Relaxed structures from a DFT study of Cl at the Σ5 (210)[001] symmetric tilt grain boundary in bcc Mo

They can include metastable forms and reference structures, such as a clean host or a free molecule. Learned potentials proposed many of the starting structures, and made any amorphous part.

A slab (1 Cl and 145 Mo atoms), relaxed in r2SCAN with the first 21 atoms held:
146
Lattice="12.6031 0 0 0 7.0453 0 0 0 38.36" pbc="T T F"
Mo 2.376 6.385 17.696
Mo 5.518 6.445 17.735
Mo 8.611 6.407 17.716
Mo 11.773 6.369 17.674
Mo 0.765 4.234 18.107
Mo 3.894 4.19 18.112
Mo 7.087 4.167 18.13
Mo 10.257 4.192 18.113
Mo 11.947 1.785 18.876
Mo 1.913 1.766 19.008
Mo 9.458 1.677 19.153
Mo 4.397 1.759 19.28
Mo 6.964 1.787 19.431
Mo 2.398 4.194 20.187
Mo 5.528 4.236 20.19
Mo 8.638 4.195 20.188
Mo 11.805 4.174 20.171
Mo 0.776 6.447 20.563
Mo 3.915 6.391 20.597
Mo 7.118 6.372 20.633
Mo 10.282 6.41 20.575
Mo 8.637 4.852 6.518
Mo 7.103 2.842 7.118
Mo 10.179 2.848 7.115
Mo 0.753 2.716 7.158
Mo 3.942 2.713 7.164
Mo 2.346 0.805 7.707
Mo 5.488 0.764 7.742
Mo 8.645 0.832 7.697
Mo 11.805 0.767 7.725
Mo 7.091 5.632 8.333
Mo 10.195 5.639 8.326
Mo 0.749 5.738 8.409
Mo 3.94 5.733 8.418
Mo 2.346 3.548 9.034
Mo 11.803 3.562 9.046
Mo 8.644 3.534 9.124
Mo 5.488 3.559 9.063
Mo 0.777 1.423 9.799
Mo 3.915 1.421 9.812
Mo 7.058 1.41 9.792
Mo 10.23 1.413 9.779
Mo 2.346 6.35 10.447
Mo 5.485 6.349 10.493
Mo 8.642 6.351 10.464
Mo 11.806 6.353 10.473
Mo 0.774 4.239 11.174
Mo 3.917 4.237 11.192
Mo 7.061 4.244 11.208
Mo 10.225 4.248 11.189
Mo 2.348 2.127 11.898
Mo 5.497 2.135 11.907
Mo 8.641 2.124 11.913
Mo 11.792 2.135 11.888
Mo 0.769 0.015 12.583
Mo 3.928 0.015 12.604
Mo 7.066 0.021 12.627
Mo 10.212 0.02 12.597
Mo 2.348 4.968 13.298
Mo 5.497 4.956 13.328
Mo 8.64 4.963 13.31
Mo 11.794 4.964 13.298
Mo 0.767 2.857 13.963
Mo 3.922 2.852 14.002
Mo 7.068 2.853 14.026
Mo 10.216 2.857 13.983
Mo 2.351 0.714 14.718
Mo 5.498 0.713 14.735
Mo 8.633 0.709 14.724
Mo 11.793 0.713 14.694
Mo 0.769 5.674 15.416
Mo 3.924 5.681 15.441
Mo 10.215 5.676 15.433
Mo 7.066 5.688 15.474
Mo 5.487 3.545 16.111
Mo 8.658 3.55 16.095
Mo 11.808 3.549 16.068
Mo 2.325 3.556 16.082
Mo 0.763 1.405 16.67
Mo 10.238 1.412 16.703
Mo 3.875 1.421 16.772
Mo 7.082 1.435 16.867
Mo 11.808 1.435 21.442
Mo 2.418 1.423 21.523
Mo 5.529 1.409 21.633
Mo 8.656 1.415 21.605
Mo 0.804 3.542 22.181
Mo 7.088 3.55 22.226
Mo 3.968 3.557 22.213
Mo 10.234 3.553 22.198
Mo 11.829 5.687 22.834
Mo 2.369 5.683 22.858
Mo 5.521 5.677 22.889
Mo 8.68 5.679 22.876
Mo 0.797 0.712 23.565
Mo 3.941 0.713 23.583
Mo 7.102 0.716 23.605
Mo 10.263 0.71 23.566
Mo 2.372 2.856 24.297
Mo 5.523 2.863 24.341
Mo 8.681 2.859 24.325
Mo 11.829 2.854 24.276
Mo 0.797 4.948 24.958
Mo 3.943 4.966 24.995
Mo 7.102 4.961 24.992
Mo 10.258 4.961 24.982
Mo 2.366 0.031 25.692
Mo 5.522 0.027 25.723
Mo 8.682 0.026 25.714
Mo 11.833 0.031 25.679
Mo 0.798 2.14 26.385
Mo 3.943 2.124 26.41
Mo 7.101 2.137 26.419
Mo 10.258 2.126 26.393
Mo 2.374 4.255 27.098
Mo 5.531 4.255 27.125
Mo 8.672 4.251 27.116
Mo 11.828 4.253 27.087
Mo 7.109 6.348 27.815
Mo 0.793 6.352 27.759
Mo 3.958 6.364 27.84
Mo 10.243 6.351 27.822
Mo 2.379 1.404 28.54
Mo 5.536 1.425 28.54
Mo 8.664 1.421 28.533
Mo 11.827 1.408 28.53
Mo 0.799 3.533 29.178
Mo 3.954 3.516 29.21
Mo 10.249 3.524 29.194
Mo 7.098 3.57 29.252
Mo 2.367 5.662 29.948
Mo 5.525 5.703 29.93
Mo 8.676 5.693 29.95
Mo 11.82 5.652 29.967
Mo 0.781 0.775 30.551
Mo 7.117 0.768 30.56
Mo 10.236 0.797 30.614
Mo 3.973 0.799 30.723
Mo 2.341 2.894 31.242
Mo 5.468 2.902 31.178
Mo 8.737 2.872 31.192
Mo 11.844 2.894 31.266
Mo 10.293 4.901 31.799
Mo 3.907 5.038 31.824
Mo 0.807 4.784 31.851
Cl 3.981 6.969 33.227

A slab (1 Cl and 145 Mo atoms), relaxed in r2SCAN with the first 21 atoms held:
146
Lattice="12.6031 0 0 0 7.0453 0 0 0 38.36" pbc="T T F"
Mo 2.376 6.385 17.696
Mo 5.518 6.445 17.735
Mo 8.611 6.407 17.716
Mo 11.773 6.369 17.674
Mo 0.765 4.234 18.107
Mo 3.894 4.19 18.112
Mo 7.087 4.167 18.13
Mo 10.257 4.192 18.113
Mo 11.947 1.785 18.876
Mo 1.913 1.766 19.008
Mo 9.458 1.677 19.153
Mo 4.397 1.759 19.28
Mo 6.964 1.787 19.431
Mo 2.398 4.194 20.187
Mo 5.528 4.236 20.19
Mo 8.638 4.195 20.188
Mo 11.805 4.174 20.171
Mo 0.776 6.447 20.563
Mo 3.915 6.391 20.597
Mo 7.118 6.372 20.633
Mo 10.282 6.41 20.575
Mo 5.481 4.864 6.501
Mo 8.651 4.862 6.497
Mo 0.768 2.693 7.139
Mo 3.972 2.866 7.113
Mo 7.068 2.871 7.06
Mo 10.162 2.869 7.109
Mo 2.329 0.793 7.703
Mo 5.486 0.787 7.721
Mo 8.65 0.786 7.717
Mo 11.809 0.794 7.7
Mo 7.067 5.639 8.32
Mo 3.933 5.658 8.335
Mo 10.203 5.66 8.33
Mo 0.767 5.75 8.42
Mo 2.341 3.553 9.048
Mo 11.796 3.555 9.044
Mo 5.494 3.531 9.12
Mo 8.642 3.531 9.116
Mo 0.768 1.429 9.794
Mo 3.904 1.417 9.778
Mo 7.067 1.399 9.782
Mo 10.232 1.417 9.771
Mo 2.332 6.35 10.459
Mo 5.479 6.351 10.503
Mo 8.656 6.35 10.497
Mo 11.806 6.351 10.455
Mo 0.768 4.241 11.177
Mo 3.912 4.249 11.189
Mo 10.224 4.25 11.18
Mo 7.067 4.251 11.216
Mo 2.347 2.129 11.891
Mo 5.497 2.129 11.915
Mo 8.637 2.128 11.91
Mo 11.792 2.128 11.886
Mo 0.77 0.018 12.575
Mo 3.926 0.022 12.604
Mo 7.066 0.027 12.628
Mo 10.209 0.021 12.59
Mo 2.347 4.964 13.306
Mo 5.496 4.955 13.329
Mo 8.637 4.956 13.322
Mo 11.793 4.964 13.296
Mo 0.768 2.857 13.96
Mo 3.921 2.856 13.999
Mo 7.067 2.85 14.026
Mo 10.214 2.857 13.978
Mo 2.351 0.713 14.714
Mo 5.496 0.711 14.736
Mo 8.633 0.708 14.725
Mo 11.792 0.713 14.699
Mo 0.769 5.676 15.411
Mo 3.923 5.681 15.441
Mo 10.214 5.676 15.427
Mo 7.066 5.685 15.47
Mo 5.485 3.545 16.111
Mo 8.66 3.547 16.102
Mo 2.324 3.555 16.086
Mo 11.808 3.551 16.071
Mo 0.764 1.406 16.667
Mo 10.239 1.412 16.7
Mo 3.874 1.421 16.77
Mo 7.082 1.432 16.865
Mo 11.809 1.436 21.442
Mo 2.417 1.423 21.523
Mo 5.529 1.409 21.631
Mo 8.658 1.415 21.604
Mo 0.802 3.543 22.181
Mo 7.089 3.548 22.227
Mo 3.966 3.56 22.218
Mo 10.236 3.555 22.203
Mo 11.829 5.687 22.837
Mo 2.369 5.683 22.859
Mo 5.522 5.676 22.885
Mo 8.68 5.678 22.876
Mo 0.795 0.715 23.567
Mo 3.94 0.711 23.578
Mo 7.103 0.715 23.611
Mo 10.263 0.709 23.569
Mo 2.37 2.854 24.296
Mo 5.524 2.861 24.336
Mo 8.679 2.858 24.324
Mo 11.828 2.854 24.28
Mo 0.795 4.95 24.958
Mo 3.944 4.971 25.003
Mo 7.102 4.957 24.989
Mo 10.256 4.966 24.995
Mo 2.363 0.025 25.696
Mo 5.525 0.026 25.718
Mo 8.681 0.025 25.712
Mo 11.832 0.026 25.683
Mo 0.795 2.143 26.398
Mo 3.944 2.119 26.393
Mo 7.104 2.143 26.419
Mo 10.256 2.117 26.4
Mo 2.368 4.249 27.098
Mo 11.828 4.249 27.095
Mo 5.528 4.251 27.116
Mo 8.678 4.252 27.114
Mo 0.805 6.35 27.768
Mo 7.092 6.353 27.79
Mo 3.946 6.354 27.856
Mo 10.253 6.362 27.852
Mo 2.361 1.411 28.523
Mo 5.536 1.413 28.536
Mo 8.675 1.414 28.542
Mo 11.83 1.41 28.53
Mo 3.948 3.525 29.181
Mo 10.252 3.518 29.191
Mo 0.796 3.572 29.226
Mo 7.104 3.576 29.244
Mo 8.673 5.677 29.934
Mo 11.833 5.669 29.926
Mo 2.384 5.659 29.959
Mo 5.51 5.665 29.966
Mo 0.81 0.758 30.528
Mo 7.088 0.759 30.543
Mo 3.947 0.854 30.635
Mo 10.254 0.875 30.746
Mo 2.396 2.85 31.199
Mo 5.492 2.856 31.203
Mo 8.699 2.889 31.191
Mo 11.816 2.882 31.187
Mo 3.941 4.858 31.77
Mo 10.26 4.995 31.773
Cl 10.258 6.91 33.205

A slab (1 Cl and 146 Mo atoms), relaxed in r2SCAN with the first 21 atoms held:
147
Lattice="12.6031 0 0 0 7.0453 0 0 0 38.36" pbc="T T F"
Mo 2.376 6.385 17.696
Mo 5.518 6.445 17.735
Mo 8.611 6.407 17.716
Mo 11.773 6.369 17.674
Mo 0.765 4.234 18.107
Mo 3.894 4.19 18.112
Mo 7.087 4.167 18.13
Mo 10.257 4.192 18.113
Mo 11.947 1.785 18.876
Mo 1.913 1.766 19.008
Mo 9.458 1.677 19.153
Mo 4.397 1.759 19.28
Mo 6.964 1.787 19.431
Mo 2.398 4.194 20.187
Mo 5.528 4.236 20.19
Mo 8.638 4.195 20.188
Mo 11.805 4.174 20.171
Mo 0.776 6.447 20.563
Mo 3.915 6.391 20.597
Mo 7.118 6.372 20.633
Mo 10.282 6.41 20.575
Cl 2.371 1.87 5.372
Mo 5.478 4.817 6.49
Mo 8.653 4.877 6.504
Mo 3.998 2.902 7.002
Mo 0.687 2.684 7.109
Mo 7.063 2.867 7.072
Mo 10.177 2.883 7.124
Mo 2.324 0.702 7.691
Mo 5.495 0.792 7.737
Mo 8.656 0.783 7.719
Mo 11.797 0.789 7.707
Mo 3.933 5.638 8.331
Mo 7.077 5.642 8.331
Mo 10.198 5.662 8.342
Mo 0.776 5.724 8.409
Mo 2.344 3.548 9.036
Mo 5.518 3.547 9.146
Mo 8.643 3.532 9.121
Mo 11.773 3.563 9.074
Mo 3.901 1.423 9.738
Mo 0.771 1.425 9.77
Mo 7.062 1.399 9.782
Mo 10.232 1.419 9.777
Mo 2.332 6.351 10.449
Mo 8.652 6.348 10.499
Mo 11.809 6.349 10.463
Mo 5.475 6.351 10.509
Mo 0.767 4.236 11.175
Mo 3.909 4.244 11.179
Mo 7.061 4.247 11.216
Mo 10.222 4.248 11.193
Mo 2.347 2.124 11.882
Mo 5.495 2.128 11.919
Mo 8.634 2.126 11.917
Mo 11.792 2.128 11.891
Mo 0.771 0.018 12.568
Mo 3.923 0.022 12.593
Mo 7.063 0.025 12.628
Mo 10.211 0.023 12.593
Mo 2.348 4.961 13.301
Mo 5.494 4.953 13.331
Mo 8.64 4.955 13.327
Mo 11.796 4.962 13.299
Mo 7.064 2.85 14.025
Mo 0.769 2.855 13.957
Mo 3.918 2.853 13.995
Mo 10.215 2.854 13.981
Mo 2.351 0.71 14.71
Mo 5.494 0.71 14.737
Mo 8.631 0.707 14.729
Mo 11.793 0.71 14.701
Mo 0.769 5.674 15.408
Mo 3.922 5.681 15.438
Mo 10.212 5.674 15.426
Mo 7.064 5.684 15.471
Mo 5.485 3.543 16.112
Mo 8.659 3.546 16.106
Mo 11.808 3.55 16.072
Mo 2.324 3.554 16.084
Mo 0.765 1.406 16.665
Mo 10.24 1.41 16.7
Mo 3.874 1.421 16.768
Mo 7.082 1.431 16.862
Mo 11.807 1.436 21.444
Mo 2.417 1.422 21.523
Mo 5.529 1.41 21.633
Mo 8.656 1.414 21.605
Mo 0.802 3.543 22.18
Mo 7.088 3.55 22.226
Mo 3.967 3.557 22.212
Mo 10.234 3.552 22.195
Mo 11.829 5.688 22.835
Mo 2.368 5.683 22.859
Mo 5.521 5.677 22.887
Mo 8.68 5.679 22.877
Mo 0.795 0.712 23.564
Mo 3.939 0.713 23.582
Mo 7.102 0.715 23.604
Mo 10.263 0.71 23.569
Mo 2.37 2.856 24.297
Mo 5.522 2.864 24.341
Mo 8.679 2.86 24.326
Mo 11.828 2.855 24.279
Mo 0.795 4.948 24.959
Mo 3.942 4.964 24.992
Mo 7.101 4.962 24.992
Mo 10.257 4.959 24.981
Mo 2.364 0.029 25.695
Mo 5.521 0.027 25.722
Mo 8.683 0.025 25.714
Mo 11.832 0.029 25.681
Mo 0.797 2.135 26.387
Mo 3.942 2.124 26.401
Mo 7.101 2.132 26.417
Mo 10.257 2.123 26.395
Mo 2.371 4.255 27.1
Mo 5.529 4.255 27.125
Mo 8.672 4.254 27.118
Mo 11.826 4.253 27.092
Mo 0.796 6.348 27.771
Mo 7.101 6.346 27.824
Mo 3.958 6.352 27.829
Mo 10.241 6.351 27.822
Mo 2.376 1.409 28.536
Mo 5.535 1.426 28.535
Mo 8.666 1.425 28.53
Mo 11.822 1.408 28.531
Mo 0.798 3.533 29.182
Mo 3.951 3.528 29.197
Mo 10.248 3.527 29.192
Mo 7.1 3.57 29.246
Mo 2.378 5.657 29.972
Mo 5.527 5.7 29.957
Mo 8.673 5.699 29.953
Mo 11.82 5.655 29.968
Mo 0.798 0.771 30.572
Mo 3.968 0.805 30.61
Mo 7.1 0.768 30.574
Mo 10.231 0.804 30.604
Mo 5.474 2.874 31.192
Mo 8.726 2.873 31.19
Mo 2.351 2.885 31.272
Mo 11.846 2.883 31.269
Mo 3.909 4.893 31.801
Mo 10.29 4.894 31.797
Mo 0.795 4.777 31.854
